Relaxed structures from a DFT study of these cases:
- a layer of atomic H on the Si-terminated tetragonal MoSi2(112) surface; 9.7 H atoms/nm²
- subsurface interstitial H under the Si-terminated tetragonal MoSi2(112) surface
- inward diffusion of H at the Si-terminated tetragonal MoSi2(112) surface
- outward diffusion of H at the Si-terminated tetragonal MoSi2(112) surface
- the transition state for diffusion of H into the Si-terminated tetragonal MoSi2(112) surface

They can include metastable forms, forms that only their symmetry keeps from distorting, and reference structures, such as a clean host or a free molecule. Many lattices were held, and may come from another functional. Learned potentials proposed many of the starting structures, and made any amorphous part.

A slab (8 H, 20 Mo and 48 Si atoms), relaxed in rev-vdW-DF2 with the first 20 atoms held:
76
Lattice="9.0932 0 0 -4.5466 9.0856 0 0 0 24" pbc="T T F"
Si 2.273 3.452 5.5
Si 6.82 3.452 5.5
Si -2.273 7.995 5.5
Si 2.273 7.995 5.5
Si 0 2.289 6.172
Si 4.546 2.289 6.172
Si 0 6.832 6.172
Si 4.546 6.832 6.172
Mo 2.273 1.168 6.82
Mo 6.82 1.168 6.82
Mo -2.273 5.711 6.82
Mo 2.273 5.711 6.82
Si 0 0.047 7.468
Si 4.546 0.047 7.468
Si 0 4.59 7.468
Si 4.546 4.59 7.468
Si 2.273 3.426 8.141
Si 6.82 3.426 8.141
Si -2.273 7.969 8.141
Si 2.273 7.969 8.141
Mo 0 2.295 8.794
Mo 4.547 2.295 8.794
Mo 0 6.838 8.794
Mo 4.547 6.838 8.794
Si 2.273 1.165 9.401
Si 6.82 1.165 9.401
Si -2.273 5.708 9.401
Si 2.273 5.708 9.401
Si 0 0.01 10.099
Si 4.547 0.01 10.099
Si 0 4.553 10.099
Si 4.547 4.553 10.099
Mo 2.272 3.428 10.748
Mo 6.819 3.428 10.748
Mo -2.275 7.971 10.748
Mo 2.272 7.971 10.748
Si 0.002 2.322 11.446
Si 4.549 2.322 11.446
Si 0.002 6.865 11.446
Si 4.549 6.865 11.446
Si 2.278 1.143 12.039
Si 6.824 1.143 12.039
Si -2.269 5.686 12.039
Si 2.278 5.686 12.039
Mo -0.001 0.023 12.735
Mo 4.545 0.023 12.735
Mo -0.001 4.566 12.735
Mo 4.545 4.566 12.735
Si 2.276 3.411 13.333
Si 6.822 3.411 13.333
Si -2.271 7.953 13.333
Si 2.276 7.953 13.333
Si -0.015 2.284 14.207
Si 4.532 2.284 14.207
Si -0.015 6.827 14.207
Si 4.532 6.827 14.207
Mo 2.275 1.134 14.663
Mo 6.822 1.134 14.663
Mo -2.271 5.677 14.663
Mo 2.275 5.677 14.663
Si 4.49 0.02 15.308
Si 9.037 0.02 15.308
Si -0.056 4.563 15.308
Si 4.49 4.563 15.308
Si 1.966 3.346 15.95
Si 6.512 3.346 15.95
Si -2.58 7.889 15.95
Si 1.966 7.889 15.95
H 2.15 1.483 16.379
H 6.697 1.483 16.379
H -2.397 6.025 16.379
H 2.15 6.025 16.379
H 2.057 3.461 17.446
H 6.603 3.461 17.446
H -2.489 8.004 17.446
H 2.057 8.004 17.446

A slab (8 H, 20 Mo and 48 Si atoms), relaxed in rev-vdW-DF2 with the first 20 atoms held:
76
Lattice="9.0932 0 0 -4.5466 9.0856 0 0 0 24" pbc="T T F"
Si 2.273 3.452 5.5
Si 6.82 3.452 5.5
Si -2.273 7.995 5.5
Si 2.273 7.995 5.5
Si 0 2.289 6.172
Si 4.546 2.289 6.172
Si 0 6.832 6.172
Si 4.546 6.832 6.172
Mo 2.273 1.168 6.82
Mo 6.82 1.168 6.82
Mo -2.273 5.711 6.82
Mo 2.273 5.711 6.82
Si 0 0.047 7.468
Si 4.546 0.047 7.468
Si 0 4.59 7.468
Si 4.546 4.59 7.468
Si 2.273 3.426 8.141
Si 6.82 3.426 8.141
Si -2.273 7.969 8.141
Si 2.273 7.969 8.141
Mo 0.001 2.296 8.793
Mo 4.548 2.296 8.793
Mo -0.001 6.838 8.794
Mo 4.546 6.838 8.794
Si 2.274 1.166 9.401
Si 6.82 1.166 9.401
Si -2.273 5.708 9.401
Si 2.273 5.708 9.401
Si 0 0.01 10.098
Si 4.547 0.01 10.098
Si 0 4.553 10.098
Si 4.547 4.553 10.098
Mo 2.273 3.429 10.748
Mo 6.819 3.429 10.748
Mo -2.273 7.971 10.748
Mo 2.274 7.971 10.748
Si -0.005 2.322 11.44
Si 4.542 2.322 11.44
Si 0.004 6.865 11.44
Si 4.55 6.865 11.44
Si 2.271 1.145 12.042
Si 6.817 1.145 12.042
Si -2.272 5.688 12.043
Si 2.275 5.688 12.043
Mo -0.003 0.024 12.733
Mo 4.544 0.024 12.733
Mo 0.001 4.566 12.733
Mo 4.548 4.566 12.733
Si 2.26 3.411 13.338
Si 6.807 3.411 13.338
Si -2.262 7.954 13.338
Si 2.285 7.954 13.338
Si 0.003 2.287 14.183
Si 4.549 2.287 14.183
Si -0.006 6.829 14.181
Si 4.541 6.829 14.181
Mo 2.259 1.134 14.664
Mo 6.806 1.134 14.664
Mo -2.262 5.676 14.662
Mo 2.285 5.676 14.662
Si 4.47 0.033 15.306
Si 9.017 0.033 15.306
Si 0.073 4.574 15.306
Si 4.62 4.574 15.306
Si 2.651 3.332 15.952
Si 7.197 3.332 15.952
Si -2.657 7.877 15.952
Si 1.89 7.877 15.952
H 2.009 1.541 16.354
H 6.556 1.541 16.354
H -2.006 6.089 16.351
H 2.54 6.089 16.351
H 2.608 3.433 17.451
H 7.155 3.433 17.451
H -2.61 7.977 17.451
H 1.936 7.978 17.45

A slab (8 H, 20 Mo and 48 Si atoms), relaxed in rev-vdW-DF2 with the first 20 atoms held:
76
Lattice="9.0932 0 0 -4.5466 9.0856 0 0 0 24" pbc="T T F"
Si 2.273 3.452 5.5
Si 6.82 3.452 5.5
Si -2.273 7.995 5.5
Si 2.273 7.995 5.5
Si 0 2.289 6.172
Si 4.546 2.289 6.172
Si 0 6.832 6.172
Si 4.546 6.832 6.172
Mo 2.273 1.168 6.82
Mo 6.82 1.168 6.82
Mo -2.273 5.711 6.82
Mo 2.273 5.711 6.82
Si 0 0.047 7.468
Si 4.546 0.047 7.468
Si 0 4.59 7.468
Si 4.546 4.59 7.468
Si 2.273 3.426 8.141
Si 6.82 3.426 8.141
Si -2.273 7.969 8.141
Si 2.273 7.969 8.141
Mo 0.003 2.296 8.799
Mo 4.545 2.296 8.799
Mo -0.002 6.837 8.8
Mo 4.548 6.837 8.799
Si 2.273 1.166 9.402
Si 6.82 1.165 9.399
Si -2.276 5.705 9.398
Si 2.274 5.707 9.401
Si -0.001 0.008 10.097
Si 4.549 0.012 10.097
Si 0.001 4.548 10.102
Si 4.545 4.551 10.101
Mo 2.275 7.972 10.745
Mo 2.269 3.43 10.759
Mo 6.822 3.425 10.751
Mo -2.275 7.969 10.76
Si -0.005 2.316 11.44
Si 4.544 2.32 11.443
Si 0.001 6.861 11.411
Si 4.548 6.859 11.434
Si 2.279 1.144 12.043
Si 6.814 1.144 12.043
Si -2.274 5.677 12.025
Si 2.273 5.692 12.074
Mo 0.009 0.021 12.741
Mo 4.539 0.013 12.737
Mo 4.574 4.562 12.73
Mo -0.028 4.572 12.751
Si 2.278 3.404 13.341
Si 6.804 3.41 13.345
Si -2.273 7.957 13.338
Si 2.312 7.965 13.335
Si 0.075 6.836 14.073
Si 0.009 2.272 14.172
Si 4.556 2.299 14.2
Si 4.526 6.824 14.178
Mo 2.288 5.675 14.576
Mo 2.274 1.134 14.677
Mo 6.81 1.132 14.66
Mo -2.248 5.678 14.739
Si 4.508 0.048 15.322
Si 8.99 0.05 15.32
Si 0.146 4.515 15.321
Si 4.562 4.617 15.309
H -0.926 6.589 15.536
Si 2.621 3.335 15.968
Si 7.235 3.309 15.958
Si 1.89 7.816 15.954
Si -2.751 7.903 15.964
H 6.516 1.544 16.34
H 2.038 1.499 16.377
H -2.444 5.731 16.455
H 2.6 3.427 17.468
H 7.196 3.379 17.459
H -2.602 7.932 17.459
H 1.965 7.921 17.459

A slab (8 H, 20 Mo and 48 Si atoms), relaxed in rev-vdW-DF2 with the first 20 atoms held:
76
Lattice="9.0932 0 0 -4.5466 9.0856 0 0 0 24" pbc="T T F"
Si 2.273 3.452 5.5
Si 6.82 3.452 5.5
Si -2.273 7.995 5.5
Si 2.273 7.995 5.5
Si 0 2.289 6.172
Si 4.546 2.289 6.172
Si 0 6.832 6.172
Si 4.546 6.832 6.172
Mo 2.273 1.168 6.82
Mo 6.82 1.168 6.82
Mo -2.273 5.711 6.82
Mo 2.273 5.711 6.82
Si 0 0.047 7.468
Si 4.546 0.047 7.468
Si 0 4.59 7.468
Si 4.546 4.59 7.468
Si 2.273 3.426 8.141
Si 6.82 3.426 8.141
Si -2.273 7.969 8.141
Si 2.273 7.969 8.141
Mo 0.002 2.297 8.803
Mo 4.546 2.293 8.788
Mo -0.002 6.835 8.799
Mo 4.548 6.835 8.801
Si 2.268 1.164 9.406
Si 6.827 1.162 9.404
Si -2.272 5.708 9.402
Si 2.271 5.71 9.404
Si 0.001 0.008 10.103
Si 0.002 4.552 10.104
Si 4.546 4.556 10.101
Si 0 9.071 10.087
Mo 2.276 7.972 10.75
Mo 2.28 3.432 10.756
Mo 6.813 3.424 10.755
Mo -2.277 7.974 10.754
Si 4.551 2.269 11.338
Si -0.004 2.309 11.442
Si 4.546 6.867 11.436
Si 0.004 6.868 11.452
Si -2.277 5.687 12.044
Si 6.795 1.148 12.07
Si 2.299 1.15 12.069
Si 2.277 5.693 12.082
Mo 0.001 0.029 12.748
Mo -0.015 4.548 12.733
Mo 4.568 4.551 12.735
Mo -0.006 9.081 12.742
H 4.456 2.798 13.033
Si 2.226 3.408 13.337
Si -2.265 7.955 13.344
Si 2.28 7.959 13.344
Si 6.829 3.417 13.351
Si 0.004 6.804 14.144
Si -0.002 2.282 14.197
Si 4.534 6.84 14.178
Mo 2.288 5.669 14.588
Mo 2.272 1.148 14.703
Mo 6.809 1.131 14.713
Si 4.562 2.295 14.718
Mo -2.265 5.676 14.678
Si 9.03 0.01 15.319
Si 0.078 4.595 15.317
Si -0.065 9.008 15.323
Si 4.565 4.664 15.37
Si 7.201 3.346 15.965
Si 2.449 3.387 15.957
Si 1.979 7.817 15.974
Si -2.605 7.88 15.976
H 1.957 1.489 16.391
H 6.736 1.457 16.428
H -2.037 6.104 16.367
H 2.5 3.444 17.458
H 7.135 3.441 17.463
H 2.037 7.902 17.481
H -2.57 7.991 17.474

A slab (8 H, 20 Mo and 48 Si atoms), relaxed in rev-vdW-DF2 with the first 20 atoms held:
76
Lattice="9.0932 0 0 -4.5466 9.0856 0 0 0 24" pbc="T T F"
Si 2.273 3.452 5.5
Si 6.82 3.452 5.5
Si -2.273 7.995 5.5
Si 2.273 7.995 5.5
Si 0 2.289 6.172
Si 4.546 2.289 6.172
Si 0 6.832 6.172
Si 4.546 6.832 6.172
Mo 2.273 1.168 6.82
Mo 6.82 1.168 6.82
Mo -2.273 5.711 6.82
Mo 2.273 5.711 6.82
Si 0 0.047 7.468
Si 4.546 0.047 7.468
Si 0 4.59 7.468
Si 4.546 4.59 7.468
Si 2.273 3.426 8.141
Si 6.82 3.426 8.141
Si -2.273 7.969 8.141
Si 2.273 7.969 8.141
Mo 0.002 2.294 8.798
Mo 4.546 2.295 8.8
Mo -0.002 6.834 8.791
Mo 4.548 6.839 8.806
Si 2.272 1.168 9.403
Si 6.821 1.168 9.402
Si -2.28 5.703 9.404
Si 2.28 5.706 9.407
Si 0 0.008 10.101
Si 4.547 0.011 10.093
Si 0.001 4.528 10.092
Si 4.546 4.554 10.109
Mo 2.267 7.974 10.749
Mo 2.275 3.43 10.756
Mo 6.818 3.425 10.754
Mo -2.267 7.972 10.759
Si 0.001 6.809 11.337
Si 4.544 2.329 11.442
Si 4.546 6.851 11.442
Si -0.004 2.322 11.456
Si 2.279 1.145 12.042
Si 6.814 1.146 12.049
Si -2.247 5.691 12.067
Si 2.242 5.696 12.106
Mo 0.001 0.016 12.744
Mo 4.541 0.024 12.732
Mo -0.016 4.526 12.745
Mo 4.568 4.564 12.744
H 0.032 7.363 13.009
Si 2.275 3.405 13.338
Si 6.81 3.413 13.347
Si 2.307 7.955 13.332
Si -2.285 7.959 13.35
Si 0.005 2.256 14.155
Si 4.555 2.319 14.219
Si 4.535 6.815 14.204
Mo 2.277 5.682 14.608
Mo 2.277 1.135 14.674
Mo 6.805 1.116 14.686
Mo -2.259 5.676 14.712
Si 0.013 6.793 14.691
Si 9.042 0.025 15.316
Si 4.517 0.069 15.337
Si 0.095 4.457 15.334
Si 4.569 4.595 15.342
Si 7.081 3.347 15.977
Si 2.554 3.351 15.971
Si -2.619 7.89 15.973
Si 2.13 7.855 15.96
H 2.041 1.527 16.369
H 6.679 1.541 16.384
H -2.206 6.002 16.428
H 2.546 3.428 17.472
H 7.015 3.442 17.476
H 2.055 7.944 17.466
H -2.515 8.004 17.468

A slab (8 H, 20 Mo and 48 Si atoms), relaxed in rev-vdW-DF2 with the first 20 atoms held:
76
Lattice="9.0932 0 0 -4.5466 9.0856 0 0 0 24" pbc="T T F"
Si 2.273 3.452 5.5
Si 6.82 3.452 5.5
Si -2.273 7.995 5.5
Si 2.273 7.995 5.5
Si 0 2.289 6.172
Si 4.546 2.289 6.172
Si 0 6.832 6.172
Si 4.546 6.832 6.172
Mo 2.273 1.168 6.82
Mo 6.82 1.168 6.82
Mo -2.273 5.711 6.82
Mo 2.273 5.711 6.82
Si 0 0.047 7.468
Si 4.546 0.047 7.468
Si 0 4.59 7.468
Si 4.546 4.59 7.468
Si 2.273 3.426 8.141
Si 6.82 3.426 8.141
Si -2.273 7.969 8.141
Si 2.273 7.969 8.141
Mo 0.003 2.295 8.8
Mo 4.546 2.295 8.8
Mo -0.002 6.837 8.801
Mo 4.547 6.838 8.801
Si 2.274 1.167 9.403
Si 6.82 1.163 9.398
Si -2.279 5.704 9.379
Si 2.274 5.707 9.404
Si 0.004 0.013 10.106
Si 4.543 0.009 10.097
Si 0.009 4.548 10.098
Si 4.545 4.551 10.099
Mo 2.273 7.974 10.748
Mo 2.274 3.429 10.758
Mo 6.821 3.424 10.75
Mo -2.275 7.963 10.76
Si -0.003 2.313 11.446
Si 4.549 2.314 11.442
Si 0.028 6.873 11.44
Si 4.525 6.869 11.425
Si 2.272 1.144 12.042
Si 6.823 1.14 12.049
Si -2.192 5.671 11.959
Si 2.28 5.694 12.09
Mo 4.539 0.027 12.74
Mo 4.561 4.539 12.733
Mo -0.018 4.561 12.736
Mo 0.004 0.026 12.757
Si 2.274 3.408 13.342
Si 6.811 3.397 13.344
H 5.577 5.96 13.293
Si -2.252 7.976 13.341
Si 2.289 7.955 13.332
Si 0.003 2.301 14.169
Si 4.555 2.29 14.205
Si 0.006 6.831 14.182
Si 4.466 6.948 14.494
Mo 2.284 5.684 14.587
Mo 2.265 1.147 14.685
Mo 6.81 1.133 14.68
Mo -2.271 5.686 14.689
Si 4.495 0.023 15.314
Si 0.091 4.586 15.321
Si 4.57 4.575 15.341
Si -0.042 0.115 15.369
Si 7.18 3.345 15.957
Si 2.556 3.376 15.971
Si 1.927 7.839 15.957
Si -2.534 7.91 15.966
H 2.128 1.538 16.39
H 6.557 1.564 16.363
H -2.034 6.042 16.386
H 7.152 3.444 17.456
H 2.502 3.467 17.471
H 1.983 7.91 17.464
H -2.505 7.989 17.466

A slab (8 H, 20 Mo and 48 Si atoms), relaxed in rev-vdW-DF2 with the first 20 atoms held:
76
Lattice="9.0932 0 0 -4.5466 9.0856 0 0 0 24" pbc="T T F"
Si 2.273 3.452 5.5
Si 6.82 3.452 5.5
Si -2.273 7.995 5.5
Si 2.273 7.995 5.5
Si 0 2.289 6.172
Si 4.546 2.289 6.172
Si 0 6.832 6.172
Si 4.546 6.832 6.172
Mo 2.273 1.168 6.82
Mo 6.82 1.168 6.82
Mo -2.273 5.711 6.82
Mo 2.273 5.711 6.82
Si 0 0.047 7.468
Si 4.546 0.047 7.468
Si 0 4.59 7.468
Si 4.546 4.59 7.468
Si 2.273 3.426 8.141
Si 6.82 3.426 8.141
Si -2.273 7.969 8.141
Si 2.273 7.969 8.141
Mo 0.003 2.297 8.803
Mo 4.544 2.295 8.801
Mo -0.002 6.835 8.799
Mo 4.547 6.836 8.8
Si 2.27 1.164 9.402
Si 6.827 1.16 9.399
Si -2.272 5.708 9.4
Si 2.273 5.711 9.404
Si 0 0.005 10.101
Si 0.003 4.554 10.104
Si 4.552 4.564 10.093
Si -0.006 9.071 10.086
Mo 2.272 7.971 10.75
Mo 2.269 3.43 10.757
Mo 6.818 3.425 10.752
Mo -2.276 7.97 10.753
Si 4.64 2.239 11.373
Si -0.007 2.316 11.448
Si 0 6.865 11.447
Si 4.544 6.863 11.445
Si 2.256 1.124 12.043
Si -2.278 5.691 12.045
Si 6.844 1.134 12.067
Si 2.259 5.706 12.089
H 3.394 3.238 12.256
Mo -0.001 0.023 12.747
Mo 4.538 0.033 12.733
Mo -0.025 4.555 12.73
Mo 4.569 4.565 12.739
Si 6.801 3.41 13.348
Si 2.273 7.954 13.347
Si -2.26 7.955 13.351
Si 2.11 3.409 13.481
Si -0.037 2.273 14.229
Si 0.001 6.834 14.183
Si 4.527 6.83 14.198
Si 4.561 2.295 14.263
Mo 2.278 5.677 14.589
Mo 2.263 1.149 14.677
Mo 6.801 1.125 14.684
Mo -2.263 5.676 14.672
Si 4.485 0.006 15.32
Si 9.018 0.008 15.327
Si 0.072 4.604 15.335
Si 4.59 4.628 15.337
Si 2.663 3.347 15.991
Si 7.18 3.342 15.958
Si 1.93 7.826 15.97
Si -2.62 7.887 15.968
H 2.013 1.532 16.373
H 6.578 1.554 16.374
H -2.027 6.104 16.36
H 2.597 3.425 17.49
H 7.159 3.436 17.458
H 1.953 7.92 17.477
H -2.55 7.998 17.465

A slab (8 H, 20 Mo and 48 Si atoms), relaxed in rev-vdW-DF2 with the first 20 atoms held:
76
Lattice="9.0932 0 0 -4.5466 9.0856 0 0 0 24" pbc="T T F"
Si 2.273 3.452 5.5
Si 6.82 3.452 5.5
Si -2.273 7.995 5.5
Si 2.273 7.995 5.5
Si 0 2.289 6.172
Si 4.546 2.289 6.172
Si 0 6.832 6.172
Si 4.546 6.832 6.172
Mo 2.273 1.168 6.82
Mo 6.82 1.168 6.82
Mo -2.273 5.711 6.82
Mo 2.273 5.711 6.82
Si 0 0.047 7.468
Si 4.546 0.047 7.468
Si 0 4.59 7.468
Si 4.546 4.59 7.468
Si 2.273 3.426 8.141
Si 6.82 3.426 8.141
Si -2.273 7.969 8.141
Si 2.273 7.969 8.141
Mo 0.003 2.294 8.805
Mo 4.546 2.298 8.804
Mo -0.003 6.829 8.809
Mo 4.548 6.839 8.803
Si 2.276 1.162 9.406
Si 6.818 1.163 9.407
Si -2.3 5.722 9.406
Si 2.29 5.714 9.385
Si -0.099 4.532 10.009
Si -0.001 0.009 10.107
Si 4.553 0.01 10.106
Si 4.547 4.551 10.11
Mo 2.277 3.421 10.758
Mo 6.819 3.425 10.757
Mo -2.271 7.975 10.757
Mo 2.278 7.965 10.759
H 1.157 4.78 11.322
Si 4.583 6.872 11.444
Si -0.014 2.299 11.46
Si 4.543 2.317 11.461
Si -0.01 6.887 11.462
Si 2.274 1.142 12.058
Si 6.818 1.143 12.059
Si -2.267 5.687 12.059
Si 2.392 5.782 12.155
Mo 0.005 0.026 12.747
Mo 4.542 0.029 12.745
Mo -0.015 4.554 12.744
Mo 4.569 4.557 12.738
Si 2.284 3.396 13.371
Si 6.813 3.409 13.356
Si -2.258 7.955 13.357
Si 2.277 7.986 13.376
Si 0.009 2.292 14.219
Si 4.558 2.304 14.231
Si 0.007 6.836 14.206
Si 4.541 6.834 14.241
Mo 2.286 5.681 14.603
Mo 2.273 1.139 14.681
Mo 6.813 1.137 14.683
Mo -2.251 5.675 14.679
Si 4.496 0.023 15.33
Si 9.027 0.027 15.329
Si 0.095 4.59 15.332
Si 4.591 4.61 15.344
Si 7.182 3.35 15.965
Si 2.602 3.357 15.971
Si 1.935 7.837 15.977
Si -2.614 7.889 15.973
H 2.032 1.533 16.376
H 6.566 1.577 16.368
H -2.03 6.104 16.369
H 2.556 3.438 17.472
H 7.172 3.442 17.465
H 1.974 7.934 17.483
H -2.562 7.995 17.471

A slab (8 H, 20 Mo and 48 Si atoms), relaxed in rev-vdW-DF2 with the first 20 atoms held:
76
Lattice="9.0932 0 0 -4.5466 9.0856 0 0 0 24" pbc="T T F"
Si 2.273 3.452 5.5
Si 6.82 3.452 5.5
Si -2.273 7.995 5.5
Si 2.273 7.995 5.5
Si 0 2.289 6.172
Si 4.546 2.289 6.172
Si 0 6.832 6.172
Si 4.546 6.832 6.172
Mo 2.273 1.168 6.82
Mo 6.82 1.168 6.82
Mo -2.273 5.711 6.82
Mo 2.273 5.711 6.82
Si 0 0.047 7.468
Si 4.546 0.047 7.468
Si 0 4.59 7.468
Si 4.546 4.59 7.468
Si 2.273 3.426 8.141
Si 6.82 3.426 8.141
Si -2.273 7.969 8.141
Si 2.273 7.969 8.141
Mo 0.003 2.295 8.798
Mo 4.546 2.294 8.797
Mo -0.003 6.838 8.805
Mo 4.549 6.836 8.804
Si 2.274 1.17 9.403
Si 6.818 1.166 9.4
Si -2.27 5.704 9.401
Si 2.266 5.703 9.4
Si -0.006 0.018 10.088
Si 4.546 0.011 10.101
Si 0.002 4.549 10.104
Si 4.553 4.529 10.089
Mo 6.821 3.422 10.748
Mo 2.275 7.972 10.75
Mo 2.275 3.428 10.756
Mo -2.27 7.973 10.757
Si -0.001 2.32 11.445
Si 4.452 6.777 11.37
Si 0.006 6.861 11.445
Si 4.548 2.323 11.452
Si 6.826 1.147 12.049
Si -2.254 5.666 12.044
Si 2.287 1.161 12.052
Si 2.247 5.681 12.098
H -3.384 7.778 12.259
Mo 0 0.03 12.745
Mo 4.548 0.026 12.736
Mo -0.013 4.553 12.735
Mo 4.568 4.566 12.733
Si 2.275 3.403 13.349
Si 6.808 3.413 13.348
Si 2.29 7.952 13.344
Si -2.108 7.955 13.491
Si 0.009 2.293 14.193
Si 4.558 2.303 14.207
Si 0.046 6.813 14.213
Si 4.521 6.816 14.252
Mo 2.29 5.67 14.593
Mo 2.273 1.135 14.676
Mo 6.814 1.131 14.668
Mo -2.252 5.684 14.681
Si 4.517 0.039 15.336
Si 9.015 0.037 15.32
Si 0.094 4.572 15.325
Si 4.595 4.592 15.337
Si 7.181 3.341 15.958
Si 2.602 3.359 15.969
Si 1.934 7.827 15.962
Si -2.685 7.873 15.995
H 6.554 1.58 16.349
H 2.025 1.562 16.363
H -2.027 6.105 16.374
H 2.569 3.437 17.471
H 7.155 3.437 17.458
H 1.969 7.922 17.469
H -2.594 7.996 17.489

A slab (8 H, 20 Mo and 48 Si atoms), relaxed in rev-vdW-DF2 with the first 20 atoms held:
76
Lattice="9.0932 0 0 -4.5466 9.0856 0 0 0 24" pbc="T T F"
Si 2.273 3.452 5.5
Si 6.82 3.452 5.5
Si -2.273 7.995 5.5
Si 2.273 7.995 5.5
Si 0 2.289 6.172
Si 4.546 2.289 6.172
Si 0 6.832 6.172
Si 4.546 6.832 6.172
Mo 2.273 1.168 6.82
Mo 6.82 1.168 6.82
Mo -2.273 5.711 6.82
Mo 2.273 5.711 6.82
Si 0 0.047 7.468
Si 4.546 0.047 7.468
Si 0 4.59 7.468
Si 4.546 4.59 7.468
Si 2.273 3.426 8.141
Si 6.82 3.426 8.141
Si -2.273 7.969 8.141
Si 2.273 7.969 8.141
Mo 0.002 2.295 8.798
Mo 4.545 2.294 8.797
Mo -0.001 6.838 8.805
Mo 4.546 6.836 8.804
Si 2.276 1.168 9.403
Si 6.819 1.169 9.401
Si -2.266 5.701 9.399
Si 2.27 5.705 9.405
Si 0.007 0.019 10.087
Si 4.549 0.011 10.101
Si 0.001 4.549 10.105
Si 4.538 4.526 10.09
Mo 2.269 7.974 10.747
Mo 2.27 3.426 10.754
Mo 6.817 3.423 10.751
Mo -2.274 7.972 10.757
Si -0.008 2.319 11.447
Si 4.655 6.765 11.368
Si 0.001 6.86 11.443
Si 4.539 2.323 11.456
Si 2.267 1.147 12.046
Si 6.807 1.162 12.055
Si -2.243 5.674 12.066
Si 2.254 5.673 12.086
H 3.431 7.767 12.209
Mo 0.005 0.032 12.743
Mo 4.532 0.022 12.741
Mo -0.019 4.552 12.735
Mo 4.566 4.563 12.733
Si 2.27 3.406 13.346
Si 6.8 3.41 13.352
Si -2.272 7.95 13.351
Si 2.159 7.966 13.459
Si -0.001 2.294 14.204
Si 4.544 2.298 14.217
Si -0.03 6.812 14.197
Si 4.536 6.822 14.277
Mo 2.275 5.688 14.59
Mo 2.259 1.137 14.674
Mo 6.803 1.132 14.675
Mo -2.265 5.669 14.687
Si 4.481 0.021 15.334
Si 9.018 0.028 15.325
Si 0.091 4.574 15.322
Si 4.573 4.59 15.339
Si 7.173 3.348 15.966
Si 2.571 3.359 15.966
Si 1.911 7.826 16.009
Si -2.625 7.886 15.971
H 2.027 1.527 16.37
H 6.553 1.594 16.355
H -2.053 6.089 16.38
H 2.528 3.438 17.467
H 7.165 3.435 17.467
H -2.572 7.995 17.468
H 1.959 7.951 17.512

A slab (8 H, 20 Mo and 48 Si atoms), relaxed in rev-vdW-DF2 with the first 20 atoms held:
76
Lattice="9.0932 0 0 -4.5466 9.0856 0 0 0 24" pbc="T T F"
Si 2.273 3.452 5.5
Si 6.82 3.452 5.5
Si -2.273 7.995 5.5
Si 2.273 7.995 5.5
Si 0 2.289 6.172
Si 4.546 2.289 6.172
Si 0 6.832 6.172
Si 4.546 6.832 6.172
Mo 2.273 1.168 6.82
Mo 6.82 1.168 6.82
Mo -2.273 5.711 6.82
Mo 2.273 5.711 6.82
Si 0 0.047 7.468
Si 4.546 0.047 7.468
Si 0 4.59 7.468
Si 4.546 4.59 7.468
Si 2.273 3.426 8.141
Si 6.82 3.426 8.141
Si -2.273 7.969 8.141
Si 2.273 7.969 8.141
Mo 0.001 2.297 8.8
Mo 4.547 2.297 8.801
Mo -0.002 6.837 8.801
Mo 4.548 6.836 8.801
Si 2.274 1.168 9.403
Si 6.82 1.164 9.395
Si -2.274 5.708 9.398
Si 2.273 5.706 9.401
Si 0.004 0.007 10.097
Si 4.547 0.007 10.098
Si 0.002 4.552 10.097
Si 4.544 4.554 10.103
Mo 2.275 7.968 10.746
Mo 2.271 3.43 10.759
Mo 6.822 3.424 10.754
Mo -2.274 7.971 10.756
Si -0.002 2.316 11.445
Si 4.533 2.313 11.441
Si 0.005 6.867 11.444
Si 4.545 6.862 11.441
Si 2.273 1.141 12.043
Si 6.829 1.108 12.023
Si -2.282 5.697 12.024
Si 2.269 5.697 12.084
Mo 0.002 0.025 12.744
Mo 4.541 0.024 12.74
Mo -0.006 4.555 12.734
Mo 4.568 4.561 12.74
Si 6.678 3.298 13.272
Si 2.273 3.404 13.34
Si -2.257 7.956 13.345
Si 2.277 7.957 13.341
H -1.232 4.312 14.039
Si 0.027 2.266 14.202
Si 0.012 6.84 14.213
Si 4.53 6.831 14.193
Si 4.53 2.297 14.255
Mo 2.285 5.683 14.587
Mo 2.277 1.136 14.678
Mo 6.812 1.145 14.678
Mo -2.272 5.689 14.692
Si 4.509 0.009 15.324
Si 9.023 0.014 15.319
Si 4.571 4.623 15.341
Si 0.15 4.584 15.411
Si 2.603 3.346 15.967
Si 7.132 3.348 15.995
Si 1.979 7.835 15.964
Si -2.599 7.912 15.976
H 2.066 1.495 16.381
H 6.609 1.552 16.378
H -2.129 6.081 16.394
H 2.564 3.426 17.468
H 7.129 3.444 17.494
H 2.012 7.933 17.47
H -2.528 8.015 17.473
